Relaxed structures from a DFT study of Ti on Hf's site next to interstitial F in HfO2 (P21/c)

They can include metastable forms and reference structures, such as a clean host or a free molecule. Learned potentials proposed many of the starting structures, and made any amorphous part.

A periodic cell (FHf47O96Ti, charge -1), relaxed in HSE06:
145
Lattice="-4.2463 10.3485 -5.2284 4.2463 10.3485 5.2284 11.134 -5.1742 -5.2284" pbc="T T T"
Hf 7.776 7.559 -8.917
O 6.211 6.434 -7.953
O 6.683 3.909 -7.725
O 6.681 9.084 -7.716
O 8.542 1.688 -7.051
O 8.551 6.879 -7.062
O 3.362 6.869 -7.05
Hf 5.098 2.796 -6.758
Hf -0.003 7.968 -6.758
Hf 5.048 7.983 -6.696
Hf 7.338 0.212 -6.309
Hf 2.195 5.363 -6.311
Hf 7.355 5.393 -6.328
O 4.061 9.751 -6.252
Hf 7.311 10.556 -6.301
O 9.051 -0.881 -6.005
O 3.931 4.308 -6.043
O 9.069 4.287 -6.021
O -1.18 9.462 -6.011
O 9.056 9.467 -6.021
O 5.761 1.322 -5.352
O 10.905 1.33 -5.35
O 0.642 6.511 -5.369
O 5.837 6.458 -5.372
O 10.929 6.498 -5.366
O 10.905 -3.831 -5.33
O 0.636 11.694 -5.349
O 5.776 11.711 -5.33
O 10.916 11.672 -5.334
O 6.243 3.832 -5.123
O 1.178 9.032 -5.103
O 6.281 9.046 -5.087
F 4.004 7.958 -4.781
O 2.959 11.245 -4.48
O 8.074 0.87 -4.411
O 8.119 6.073 -4.443
O -2.154 11.231 -4.422
O 8.099 11.241 -4.433
O 2.835 5.875 -4.34
Hf 4.609 10.073 -4.158
Hf 9.792 -0.229 -4.116
Hf 4.668 4.957 -4.137
Hf 9.805 4.966 -4.142
Hf -0.433 10.122 -4.136
Hf 9.791 10.126 -4.142
Hf 9.797 15.309 -4.121
Hf 6.897 2.393 -3.711
Hf 12.024 2.377 -3.679
Hf 6.864 7.526 -3.698
Hf 1.934 7.598 -3.68
Hf 12.055 7.556 -3.702
Hf 1.771 12.719 -3.721
Hf 6.883 12.707 -3.703
Hf 12.032 12.715 -3.695
O 8.623 -1.754 -3.427
O 3.515 3.407 -3.432
O 8.626 3.47 -3.428
O -1.645 8.642 -3.409
O 8.593 8.658 -3.398
O -1.632 13.84 -3.416
O 3.48 13.812 -3.411
O 8.607 13.809 -3.407
O 3.258 9.05 -2.946
O 5.346 6.39 -2.771
O 5.324 1.247 -2.744
O 10.45 1.263 -2.726
O 10.478 6.443 -2.741
O 0.313 6.476 -2.737
O 5.326 11.547 -2.749
O 0.216 11.61 -2.74
O 10.457 11.602 -2.726
O 5.312 16.77 -2.748
O 5.804 -1.263 -2.508
O 0.693 3.943 -2.494
O 5.79 3.915 -2.506
O 10.925 3.926 -2.484
O 5.693 9.002 -2.45
O 0.641 9.1 -2.48
O 10.936 9.095 -2.5
O 5.789 14.245 -2.493
O 0.692 14.272 -2.501
O 2.523 1.706 -1.812
O 12.775 1.69 -1.81
O 7.58 1.83 -1.81
O 2.66 6.935 -1.804
O 7.656 6.876 -1.833
O 12.795 6.882 -1.818
O 2.54 12.01 -1.84
O 7.624 12.046 -1.811
O 2.522 17.228 -1.829
Hf -0.878 2.826 -1.518
Hf 4.239 2.802 -1.53
Hf 9.339 2.824 -1.515
Hf -0.885 7.978 -1.524
Hf 9.354 7.977 -1.543
Ti 4.1 8.154 -1.45
Hf 4.228 13.133 -1.527
Hf -0.886 13.163 -1.536
Hf 1.347 0.222 -1.059
Hf 6.477 0.248 -1.135
Hf 1.369 5.429 -1.098
Hf 6.409 5.44 -1.115
Hf 11.592 5.394 -1.083
Hf 6.427 10.528 -1.1
Hf 1.341 10.553 -1.089
Hf 1.351 15.74 -1.085
O 3.056 4.312 -0.816
O 8.162 4.333 -0.808
O 13.297 4.292 -0.767
O 8.154 9.456 -0.8
O 3.053 14.629 -0.788
O 2.986 9.334 -0.587
O 10.018 6.511 -0.127
O 4.867 6.578 -0.143
O 4.87 11.661 -0.118
O 0.255 3.868 0.114
O 5.36 3.866 0.111
O 10.478 3.861 0.124
O 0.245 9.018 0.132
O 5.329 9.047 0.126
O 10.481 9.018 0.107
O 0.243 14.189 0.116
O 5.35 14.162 0.11
O 0.237 19.369 0.131
O 12.326 6.045 0.8
O 2.094 6.09 0.779
O 7.182 6.067 0.783
O 7.182 11.205 0.789
O 2.106 11.252 0.786
O 2.109 16.412 0.794
Hf 3.803 4.987 1.073
Hf 8.893 4.964 1.071
Hf 8.908 10.128 1.077
Hf 3.838 15.337 1.089
Hf 3.801 10.134 1.161
Hf 11.141 7.539 1.518
Hf 6.003 7.553 1.507
Hf 6.03 12.712 1.524
O 7.725 8.642 1.815
O 2.624 13.846 1.833
O 2.577 8.677 1.905
O 4.447 6.439 2.498
O 4.46 11.624 2.525
O 4.925 9.097 2.756
Hf 3.343 7.974 3.729

A periodic cell (FHf47O96Ti, charge -2, net moment 1 μB), relaxed in HSE06:
145
Lattice="-4.2463 10.3485 -5.2284 4.2463 10.3485 5.2284 11.134 -5.1742 -5.2284" pbc="T T T"
Hf 7.776 7.558 -8.916
O 6.209 6.434 -7.949
O 6.675 3.909 -7.721
O 6.681 9.085 -7.719
O 8.531 1.688 -7.052
O 8.551 6.872 -7.06
O 3.365 6.881 -7.036
Hf 5.09 2.795 -6.757
Hf -0.002 7.977 -6.755
Hf 5.056 7.987 -6.681
Hf 7.336 0.211 -6.311
Hf 2.193 5.374 -6.305
Hf 7.356 5.39 -6.321
Hf 7.312 10.552 -6.3
O 4.032 9.724 -6.22
O 9.049 -0.884 -6.007
O 3.929 4.309 -6.039
O 9.06 4.28 -6.017
O -1.195 9.46 -6.013
O 9.062 9.462 -6.024
O 5.767 1.326 -5.353
O 10.902 1.322 -5.353
O 0.633 6.512 -5.375
O 5.843 6.452 -5.365
O 10.937 6.489 -5.368
O 0.625 11.691 -5.358
O 10.897 -3.838 -5.332
O 5.787 11.718 -5.341
O 10.909 11.672 -5.329
O 6.237 3.835 -5.118
O 1.159 9.042 -5.115
O 6.285 9.044 -5.108
F 4.063 7.937 -4.724
O 2.973 11.306 -4.509
O 8.079 0.872 -4.418
O 2.836 5.888 -4.354
O 8.121 6.074 -4.44
O -2.164 11.232 -4.429
O 8.099 11.234 -4.43
Hf 9.814 4.972 -4.153
Hf 9.796 -0.231 -4.122
Hf 4.662 4.965 -4.132
Hf -0.443 10.125 -4.135
Hf 4.577 10.06 -4.133
Hf 9.792 10.121 -4.145
Hf 9.795 15.31 -4.119
Hf 6.903 2.396 -3.715
Hf 12.028 2.373 -3.685
Hf 6.857 7.543 -3.695
Hf 12.057 7.55 -3.71
Hf 1.94 7.625 -3.664
Hf 1.771 12.725 -3.72
Hf 6.878 12.701 -3.705
Hf 12.023 12.715 -3.694
O 8.623 -1.744 -3.415
O 3.509 3.421 -3.426
O 8.629 3.475 -3.429
O 8.604 8.646 -3.407
O -1.668 8.651 -3.409
O -1.635 13.827 -3.412
O 3.476 13.838 -3.401
O 8.604 13.809 -3.408
O 3.164 9.138 -2.996
O 0.219 11.614 -2.758
O 5.328 1.254 -2.748
O 10.451 1.261 -2.732
O 5.342 6.395 -2.745
O 10.479 6.443 -2.741
O 0.272 6.477 -2.743
O 5.311 11.572 -2.748
O 10.449 11.601 -2.726
O 5.322 16.777 -2.747
O 5.808 -1.256 -2.508
O 0.693 3.943 -2.497
O 5.792 3.918 -2.502
O 10.928 3.927 -2.484
O 5.745 9.047 -2.503
O 0.606 9.096 -2.484
O 10.935 9.096 -2.5
O 0.686 14.28 -2.499
O 5.796 14.254 -2.493
O 2.524 1.701 -1.818
O 12.772 1.692 -1.806
O 7.597 1.816 -1.829
O 2.615 6.886 -1.834
O 7.656 6.881 -1.83
O 12.791 6.886 -1.814
O 2.533 12.042 -1.837
O 7.623 12.046 -1.817
O 2.525 17.228 -1.826
Hf -0.878 2.821 -1.524
Hf 4.234 2.806 -1.529
Hf 9.346 2.823 -1.518
Hf -0.89 7.973 -1.526
Ti 4.163 8.046 -1.484
Hf 9.355 7.978 -1.543
Hf -0.875 13.146 -1.535
Hf 4.231 13.141 -1.528
Hf 1.337 0.221 -1.069
Hf 6.469 0.259 -1.132
Hf 1.366 5.43 -1.109
Hf 6.419 5.436 -1.099
Hf 11.592 5.397 -1.084
Hf 1.409 10.516 -1.099
Hf 6.417 10.518 -1.106
Hf 1.349 15.744 -1.083
O 3.05 4.3 -0.803
O 8.166 4.323 -0.801
O 13.294 4.295 -0.766
O 8.171 9.468 -0.808
O 3.051 14.638 -0.785
O 3.004 9.387 -0.591
O 4.886 6.512 -0.085
O 10.024 6.515 -0.128
O 4.882 11.67 -0.119
O 0.245 3.852 0.116
O 5.364 3.854 0.112
O 10.485 3.865 0.125
O 0.243 9.006 0.129
O 10.488 9.019 0.11
O 0.246 14.187 0.115
O 5.35 14.168 0.111
O 0.229 19.368 0.132
O 5.407 9.059 0.151
O 12.326 6.049 0.807
O 2.088 6.078 0.785
O 7.214 6.085 0.782
O 7.202 11.224 0.784
O 2.111 11.262 0.799
O 2.099 16.414 0.796
Hf 3.806 4.986 1.081
Hf 8.904 4.967 1.077
Hf 3.802 10.108 1.125
Hf 8.907 10.132 1.075
Hf 3.835 15.345 1.089
Hf 11.144 7.548 1.525
Hf 6.005 7.554 1.51
Hf 6.026 12.707 1.519
O 7.736 8.646 1.82
O 2.621 13.851 1.834
O 2.576 8.666 1.906
O 4.442 6.441 2.517
O 4.461 11.624 2.521
O 4.921 9.089 2.76
Hf 3.341 7.973 3.729

A periodic cell (FHf47O96Ti, charge -3, net moment 2 μB), relaxed in HSE06:
145
Lattice="-4.2463 10.3485 -5.2284 4.2463 10.3485 5.2284 11.134 -5.1742 -5.2284" pbc="T T T"
Hf 7.777 7.557 -8.921
O 6.21 6.435 -7.952
O 6.667 3.909 -7.719
O 6.684 9.088 -7.733
O 8.55 6.871 -7.062
O 8.522 1.692 -7.05
O 3.368 6.89 -7.027
Hf 5.081 2.791 -6.757
Hf 0.003 7.979 -6.749
Hf 5.064 7.991 -6.68
Hf 7.335 0.212 -6.311
Hf 2.193 5.382 -6.3
Hf 7.358 5.388 -6.321
Hf 7.315 10.548 -6.305
O 4.019 9.707 -6.204
O 9.048 -0.882 -6.009
O 3.928 4.306 -6.04
O 9.056 4.274 -6.02
O -1.205 9.453 -6.012
O 9.07 9.467 -6.034
O 5.769 1.328 -5.354
O 10.898 1.319 -5.351
O 5.84 6.447 -5.372
O 0.626 6.504 -5.386
O 10.935 6.489 -5.37
O 0.62 11.685 -5.363
O 10.892 -3.845 -5.335
O 5.793 11.717 -5.345
O 10.904 11.674 -5.322
O 6.236 3.834 -5.116
O 1.15 9.048 -5.121
O 6.293 9.032 -5.15
F 4.09 7.937 -4.677
O 8.127 6.07 -4.451
O 2.991 11.352 -4.535
O 8.082 0.874 -4.422
O 2.845 5.898 -4.363
O -2.168 11.23 -4.433
O 8.096 11.225 -4.428
Hf 9.818 4.974 -4.16
Hf 9.802 -0.23 -4.128
Hf 4.665 4.964 -4.13
Hf -0.444 10.124 -4.136
Hf 4.579 10.065 -4.124
Hf 9.793 10.119 -4.147
Hf 9.793 15.31 -4.116
Hf 6.904 2.395 -3.715
Hf 12.031 2.373 -3.687
Hf 6.859 7.55 -3.702
Hf 12.056 7.553 -3.711
Hf 1.774 12.727 -3.722
Hf 6.875 12.696 -3.702
Hf 12.018 12.716 -3.691
Hf 1.981 7.652 -3.629
O 8.624 -1.739 -3.412
O 3.507 3.427 -3.421
O 8.629 3.478 -3.428
O 8.633 8.624 -3.426
O -1.681 8.657 -3.408
O -1.636 13.817 -3.415
O 8.602 13.805 -3.411
O 3.469 13.862 -3.39
O 3.131 9.223 -3.019
O 5.373 6.372 -2.751
O 0.226 6.479 -2.75
O 0.214 11.623 -2.773
O 5.331 1.252 -2.749
O 10.453 1.261 -2.735
O 10.487 6.44 -2.742
O 5.292 11.597 -2.745
O 10.443 11.599 -2.725
O 5.331 16.782 -2.748
O 5.861 9.092 -2.589
O 5.814 -1.256 -2.507
O 0.697 3.946 -2.501
O 5.796 3.906 -2.496
O 10.928 3.928 -2.482
O 0.591 9.1 -2.487
O 10.94 9.101 -2.498
O 0.682 14.287 -2.498
O 5.799 14.26 -2.493
O 2.526 1.696 -1.821
O 12.768 1.697 -1.801
O 7.611 1.801 -1.844
O 2.553 6.883 -1.843
O 7.675 6.875 -1.841
O 12.791 6.892 -1.806
O 7.618 12.042 -1.821
O 2.526 12.059 -1.835
O 2.529 17.225 -1.827
Hf -0.873 2.823 -1.528
Hf 4.233 2.809 -1.526
Hf 9.349 2.823 -1.52
Hf -0.887 7.968 -1.531
Ti 4.262 8.025 -1.462
Hf 9.356 7.979 -1.546
Hf -0.87 13.138 -1.539
Hf 4.23 13.146 -1.526
Hf 1.334 0.221 -1.073
Hf 6.467 0.262 -1.129
Hf 1.369 5.446 -1.122
Hf 6.425 5.442 -1.094
Hf 11.594 5.399 -1.084
Hf 1.436 10.501 -1.099
Hf 6.396 10.5 -1.115
Hf 1.346 15.746 -1.08
O 3.052 4.299 -0.8
O 8.167 4.315 -0.796
O 13.292 4.299 -0.761
O 8.177 9.467 -0.812
O 3.045 14.642 -0.781
O 2.976 9.403 -0.563
O 10.034 6.518 -0.131
O 4.878 11.676 -0.117
O 4.916 6.463 -0.029
O 0.236 3.84 0.113
O 5.367 3.841 0.112
O 10.489 3.865 0.125
O 0.235 9.001 0.131
O 10.491 9.022 0.113
O 0.248 14.189 0.114
O 5.352 14.171 0.11
O 0.225 19.367 0.137
O 5.454 9.087 0.191
O 12.326 6.05 0.814
O 2.085 6.072 0.794
O 7.254 6.112 0.772
O 7.216 11.241 0.778
O 2.11 11.281 0.811
O 2.091 16.417 0.797
Hf 3.81 4.987 1.084
Hf 8.912 4.969 1.079
Hf 3.795 10.102 1.114
Hf 8.902 10.133 1.071
Hf 3.837 15.354 1.09
Hf 6.009 7.553 1.516
Hf 11.146 7.554 1.528
Hf 6.026 12.705 1.514
O 7.742 8.651 1.829
O 2.619 13.859 1.838
O 2.569 8.668 1.919
O 4.435 6.445 2.534
O 4.462 11.627 2.521
O 4.916 9.085 2.77
Hf 3.34 7.973 3.733

A periodic cell (FHf47O96Ti, charge -1), relaxed in DD-r2SCAN (22% exact exchange):
145
Lattice="-4.2408 10.328 -5.2028 4.2408 10.328 5.2028 11.0645 -5.164 -5.2028" pbc="T T T"
Hf 7.707 7.546 -8.875
O 6.147 6.419 -7.908
O 6.631 3.903 -7.693
O 6.628 9.066 -7.685
O 8.464 1.702 -7.002
O 3.311 6.867 -7.01
O 8.473 6.88 -7.013
Hf 5.052 2.787 -6.725
Hf -0.023 7.949 -6.726
Hf 5.002 7.96 -6.668
Hf 7.279 0.207 -6.281
Hf 2.161 5.35 -6.284
Hf 7.296 5.376 -6.297
Hf 7.253 10.529 -6.272
O 4.031 9.736 -6.24
O 8.999 -0.862 -5.994
O 3.903 4.317 -6.029
O 9.017 4.294 -6.01
O -1.182 9.46 -6.001
O 9.003 9.462 -6.008
O 10.827 -3.824 -5.299
O 5.709 1.321 -5.323
O 10.827 1.326 -5.321
O 5.782 6.445 -5.338
O 0.618 6.5 -5.339
O 10.855 6.481 -5.338
O 10.838 11.647 -5.304
O 0.61 11.671 -5.322
O 5.722 11.686 -5.301
O 6.2 3.823 -5.105
O 1.162 9.014 -5.087
O 6.231 9.02 -5.068
F 3.947 7.945 -4.768
O 2.922 11.211 -4.456
O 8.005 0.848 -4.375
O 8.05 6.04 -4.404
O -2.172 11.191 -4.387
O 8.029 11.196 -4.395
O 2.799 5.855 -4.31
Hf 9.73 -0.226 -4.097
Hf 4.629 4.954 -4.118
Hf 9.745 4.957 -4.125
Hf -0.444 10.103 -4.118
Hf 4.573 10.057 -4.14
Hf 9.731 10.106 -4.123
Hf 9.736 15.281 -4.102
Hf 6.849 2.391 -3.697
Hf 11.951 2.373 -3.663
Hf 6.814 7.514 -3.68
Hf 11.983 7.541 -3.687
Hf 1.917 7.59 -3.665
Hf 1.748 12.694 -3.707
Hf 6.835 12.684 -3.688
Hf 11.958 12.691 -3.679
O 8.582 -1.77 -3.43
O 3.498 3.383 -3.434
O 8.585 3.442 -3.43
O -1.638 8.606 -3.411
O 8.551 8.62 -3.4
O -1.625 13.794 -3.416
O 3.463 13.765 -3.412
O 8.565 13.763 -3.408
O 3.235 9.035 -2.931
O 5.282 1.243 -2.729
O 10.383 1.258 -2.71
O 5.287 6.391 -2.748
O 10.41 6.427 -2.726
O 0.294 6.461 -2.721
O 5.284 11.522 -2.733
O 0.2 11.582 -2.725
O 10.388 11.576 -2.71
O 5.268 16.733 -2.733
O 5.772 -1.26 -2.505
O 0.687 3.934 -2.489
O 5.758 3.917 -2.503
O 10.867 3.918 -2.479
O 0.634 9.078 -2.477
O 10.879 9.077 -2.496
O 0.686 14.242 -2.495
O 5.757 14.219 -2.489
O 5.666 8.988 -2.448
O 2.491 1.72 -1.789
O 12.692 1.701 -1.785
O 7.522 1.841 -1.789
O 2.63 6.929 -1.789
O 7.596 6.879 -1.809
O 12.713 6.883 -1.795
O 2.513 11.993 -1.822
O 7.564 12.042 -1.787
O 2.49 17.209 -1.804
Hf -0.879 2.816 -1.511
Hf 4.213 2.793 -1.526
Hf 9.287 2.812 -1.51
Hf -0.885 7.955 -1.52
Hf 9.303 7.956 -1.538
Hf -0.885 13.129 -1.53
Hf 4.203 13.101 -1.522
Ti 4.086 8.125 -1.443
Hf 1.334 0.217 -1.056
Hf 6.44 0.242 -1.135
Hf 1.356 5.413 -1.097
Hf 6.369 5.425 -1.11
Hf 11.528 5.378 -1.081
Hf 1.335 10.52 -1.087
Hf 6.39 10.505 -1.096
Hf 1.338 15.703 -1.081
O 3.05 4.318 -0.828
O 8.129 4.34 -0.823
O 13.24 4.299 -0.779
O 8.123 9.456 -0.816
O 3.045 14.613 -0.802
O 2.977 9.316 -0.586
O 9.959 6.497 -0.125
O 4.832 6.566 -0.138
O 4.838 11.636 -0.114
O 10.43 3.849 0.116
O 0.258 3.856 0.107
O 5.338 3.854 0.103
O 0.248 8.993 0.124
O 5.311 9.023 0.118
O 10.433 8.997 0.098
O 5.328 14.131 0.102
O 0.246 14.156 0.108
O 0.239 19.326 0.124
O 7.131 6.033 0.795
O 12.252 6.013 0.808
O 2.074 6.061 0.787
O 2.086 11.211 0.795
O 7.134 11.163 0.801
O 2.086 16.359 0.805
Hf 3.786 4.977 1.067
Hf 8.851 4.955 1.064
Hf 8.867 10.11 1.07
Hf 3.822 15.309 1.083
Hf 3.786 10.112 1.155
Hf 5.975 7.54 1.501
Hf 11.086 7.525 1.506
Hf 6.001 12.689 1.514
O 7.704 8.604 1.787
O 2.627 13.799 1.807
O 2.578 8.642 1.887
O 4.424 6.422 2.49
O 4.438 11.597 2.517
O 4.915 9.077 2.737
Hf 3.337 7.952 3.712

A periodic cell (FHf47O96Ti, charge -2, net moment 1 μB), relaxed in DD-r2SCAN (22% exact exchange):
145
Lattice="-4.2408 10.328 -5.2028 4.2408 10.328 5.2028 11.0645 -5.164 -5.2028" pbc="T T T"
Hf 7.708 7.543 -8.873
O 6.146 6.418 -7.904
O 6.624 3.901 -7.689
O 6.629 9.065 -7.687
O 8.453 1.701 -7.002
O 3.314 6.879 -6.994
O 8.475 6.872 -7.011
Hf 5.045 2.784 -6.724
Hf -0.021 7.955 -6.723
Hf 5.011 7.963 -6.653
Hf 7.278 0.204 -6.283
Hf 2.161 5.359 -6.277
Hf 7.297 5.373 -6.29
Hf 7.255 10.524 -6.27
O 4.003 9.707 -6.206
O 8.998 -0.866 -5.995
O 3.903 4.317 -6.027
O 9.009 4.286 -6.006
O -1.195 9.457 -6.002
O 9.009 9.455 -6.01
O 10.819 -3.832 -5.301
O 5.716 1.323 -5.324
O 10.825 1.317 -5.322
O 5.788 6.438 -5.333
O 0.61 6.501 -5.344
O 10.863 6.472 -5.341
O 10.832 11.646 -5.299
O 0.599 11.666 -5.33
O 5.733 11.689 -5.31
O 6.196 3.824 -5.1
O 1.146 9.023 -5.096
O 6.237 9.016 -5.088
F 4.005 7.924 -4.704
O 2.939 11.275 -4.487
O 8.011 0.849 -4.382
O 8.054 6.04 -4.402
O -2.181 11.189 -4.392
O 8.03 11.188 -4.391
O 2.802 5.866 -4.324
Hf 9.735 -0.229 -4.102
Hf 4.626 4.958 -4.113
Hf 9.756 4.962 -4.135
Hf 4.544 10.045 -4.115
Hf -0.453 10.105 -4.116
Hf 9.733 10.1 -4.125
Hf 9.734 15.281 -4.099
Hf 6.856 2.392 -3.7
Hf 11.956 2.368 -3.668
Hf 6.81 7.528 -3.677
Hf 11.985 7.533 -3.695
Hf 1.749 12.699 -3.705
Hf 6.831 12.676 -3.689
Hf 11.95 12.69 -3.677
Hf 1.925 7.616 -3.65
O 8.582 -1.762 -3.418
O 3.493 3.395 -3.428
O 8.59 3.445 -3.431
O -1.66 8.612 -3.411
O 8.563 8.606 -3.407
O -1.627 13.78 -3.412
O 3.46 13.791 -3.399
O 8.564 13.76 -3.409
O 3.137 9.131 -2.978
O 5.286 1.248 -2.732
O 10.386 1.254 -2.714
O 5.293 6.387 -2.726
O 10.413 6.425 -2.725
O 0.254 6.459 -2.726
O 5.27 11.546 -2.73
O 0.204 11.585 -2.743
O 10.381 11.572 -2.709
O 5.279 16.739 -2.73
O 5.777 -1.255 -2.504
O 0.687 3.933 -2.491
O 5.762 3.913 -2.498
O 10.872 3.918 -2.479
O 5.715 9.03 -2.498
O 0.597 9.072 -2.479
O 10.879 9.077 -2.495
O 0.68 14.249 -2.493
O 5.765 14.225 -2.488
O 2.493 1.713 -1.794
O 12.689 1.701 -1.78
O 7.541 1.824 -1.81
O 2.586 6.882 -1.818
O 7.598 6.882 -1.805
O 12.709 6.887 -1.789
O 2.506 12.025 -1.817
O 7.565 12.04 -1.791
O 2.494 17.208 -1.801
Hf -0.878 2.81 -1.516
Hf 4.21 2.795 -1.524
Hf 9.296 2.809 -1.513
Hf -0.89 7.949 -1.521
Ti 4.145 8.021 -1.476
Hf 9.306 7.956 -1.537
Hf -0.874 13.111 -1.529
Hf 4.207 13.108 -1.521
Hf 1.325 0.215 -1.064
Hf 6.433 0.252 -1.131
Hf 1.353 5.414 -1.107
Hf 6.381 5.417 -1.094
Hf 11.529 5.379 -1.081
Hf 1.402 10.481 -1.098
Hf 6.381 10.492 -1.101
Hf 1.336 15.705 -1.079
O 3.045 4.304 -0.816
O 8.135 4.327 -0.815
O 13.238 4.302 -0.778
O 8.141 9.465 -0.823
O 3.044 14.622 -0.798
O 2.994 9.37 -0.586
O 4.856 6.498 -0.082
O 9.966 6.5 -0.125
O 4.85 11.645 -0.114
O 0.249 3.841 0.109
O 5.343 3.841 0.105
O 10.438 3.85 0.117
O 0.248 8.981 0.122
O 5.388 9.034 0.145
O 10.441 8.996 0.102
O 5.33 14.136 0.104
O 0.25 14.153 0.108
O 0.233 19.324 0.126
O 2.069 6.048 0.794
O 7.166 6.049 0.794
O 12.252 6.015 0.817
O 2.09 11.22 0.81
O 7.155 11.181 0.797
O 2.077 16.359 0.808
Hf 3.79 4.975 1.075
Hf 8.864 4.956 1.07
Hf 3.788 10.087 1.124
Hf 8.867 10.112 1.068
Hf 3.82 15.315 1.084
Hf 5.978 7.539 1.503
Hf 11.09 7.532 1.513
Hf 5.998 12.683 1.51
O 7.715 8.606 1.793
O 2.625 13.803 1.809
O 2.579 8.629 1.888
O 4.42 6.422 2.509
O 4.44 11.596 2.514
O 4.912 9.069 2.742
Hf 3.335 7.95 3.712

A periodic cell (FHf47O96Ti, charge -3, net moment 2 μB), relaxed in DD-r2SCAN (22% exact exchange):
145
Lattice="-4.2408 10.328 -5.2028 4.2408 10.328 5.2028 11.0645 -5.164 -5.2028" pbc="T T T"
Hf 7.709 7.542 -8.878
O 6.147 6.42 -7.907
O 6.616 3.901 -7.687
O 6.632 9.069 -7.699
O 8.443 1.705 -6.999
O 3.317 6.889 -6.983
O 8.473 6.872 -7.012
Hf 5.037 2.78 -6.723
Hf -0.015 7.958 -6.716
Hf 5.019 7.967 -6.65
Hf 7.277 0.205 -6.282
Hf 2.162 5.367 -6.271
Hf 7.299 5.372 -6.29
Hf 7.259 10.52 -6.274
O 3.989 9.69 -6.188
O 8.998 -0.865 -5.996
O 3.902 4.313 -6.028
O 9.005 4.281 -6.009
O -1.205 9.45 -5.999
O 9.017 9.46 -6.02
O 0.604 6.494 -5.352
O 10.815 -3.838 -5.303
O 5.718 1.325 -5.323
O 10.821 1.314 -5.32
O 5.786 6.434 -5.34
O 10.861 6.472 -5.343
O 10.827 11.647 -5.292
O 0.595 11.66 -5.334
O 5.739 11.688 -5.313
O 6.195 3.823 -5.098
O 1.136 9.03 -5.102
O 6.245 9.006 -5.127
F 4.035 7.926 -4.651
O 2.96 11.325 -4.513
O 8.015 0.85 -4.386
O 8.06 6.036 -4.413
O -2.185 11.188 -4.396
O 8.028 11.179 -4.39
O 2.812 5.877 -4.332
Hf 9.741 -0.228 -4.108
Hf 4.629 4.957 -4.111
Hf 9.76 4.964 -4.142
Hf 4.545 10.049 -4.106
Hf -0.454 10.104 -4.117
Hf 9.734 10.098 -4.127
Hf 9.733 15.281 -4.096
Hf 6.857 2.391 -3.7
Hf 11.959 2.369 -3.67
Hf 6.812 7.534 -3.684
Hf 11.984 7.536 -3.696
Hf 1.753 12.702 -3.706
Hf 6.828 12.671 -3.686
Hf 11.944 12.691 -3.674
Hf 1.962 7.643 -3.616
O 8.583 -1.757 -3.414
O 3.49 3.403 -3.422
O 8.59 3.449 -3.43
O -1.674 8.619 -3.41
O 8.591 8.586 -3.425
O -1.627 13.77 -3.415
O 3.453 13.817 -3.386
O 8.562 13.755 -3.411
O 3.097 9.221 -2.999
O 0.2 11.593 -2.758
O 5.289 1.246 -2.732
O 10.388 1.253 -2.717
O 5.33 6.358 -2.735
O 10.42 6.422 -2.726
O 0.205 6.458 -2.733
O 5.252 11.571 -2.727
O 10.375 11.571 -2.707
O 5.289 16.744 -2.729
O 5.826 9.078 -2.58
O 5.783 -1.254 -2.502
O 0.691 3.935 -2.494
O 5.766 3.898 -2.491
O 10.873 3.918 -2.477
O 0.58 9.076 -2.482
O 10.884 9.081 -2.492
O 5.77 14.231 -2.487
O 0.677 14.257 -2.492
O 2.494 1.708 -1.797
O 12.685 1.707 -1.774
O 7.557 1.808 -1.827
O 2.518 6.879 -1.829
O 7.618 6.875 -1.816
O 12.708 6.892 -1.782
O 2.5 12.043 -1.815
O 7.561 12.034 -1.795
O 2.499 17.204 -1.801
Hf -0.874 2.811 -1.519
Hf 4.209 2.798 -1.52
Hf 9.299 2.808 -1.514
Hf -0.889 7.944 -1.525
Ti 4.237 8 -1.455
Hf 9.307 7.956 -1.539
Hf -0.869 13.103 -1.532
Hf 4.206 13.114 -1.518
Hf 1.321 0.214 -1.068
Hf 6.431 0.257 -1.127
Hf 1.355 5.428 -1.118
Hf 6.389 5.423 -1.09
Hf 11.531 5.381 -1.081
Hf 1.431 10.466 -1.1
Hf 6.362 10.476 -1.11
Hf 1.333 15.708 -1.076
O 3.046 4.304 -0.812
O 8.136 4.317 -0.808
O 13.237 4.306 -0.773
O 8.146 9.465 -0.825
O 3.039 14.626 -0.793
O 2.967 9.386 -0.557
O 9.976 6.503 -0.127
O 4.848 11.651 -0.112
O 4.89 6.447 -0.026
O 0.24 3.829 0.108
O 5.347 3.829 0.105
O 10.444 3.849 0.118
O 0.24 8.977 0.123
O 10.445 8.998 0.105
O 5.331 14.14 0.104
O 0.251 14.154 0.107
O 0.228 19.324 0.132
O 5.433 9.063 0.187
O 2.066 6.042 0.803
O 12.252 6.015 0.825
O 7.209 6.077 0.784
O 2.089 11.237 0.823
O 7.17 11.2 0.79
O 2.068 16.362 0.809
Hf 3.794 4.977 1.078
Hf 8.874 4.958 1.073
Hf 3.782 10.081 1.114
Hf 8.863 10.113 1.066
Hf 3.82 15.324 1.086
Hf 5.983 7.537 1.508
Hf 11.093 7.538 1.518
Hf 5.998 12.681 1.507
O 7.721 8.613 1.804
O 2.622 13.81 1.814
O 2.572 8.631 1.902
O 4.414 6.426 2.526
O 4.441 11.599 2.515
O 4.906 9.065 2.753
Hf 3.334 7.951 3.717
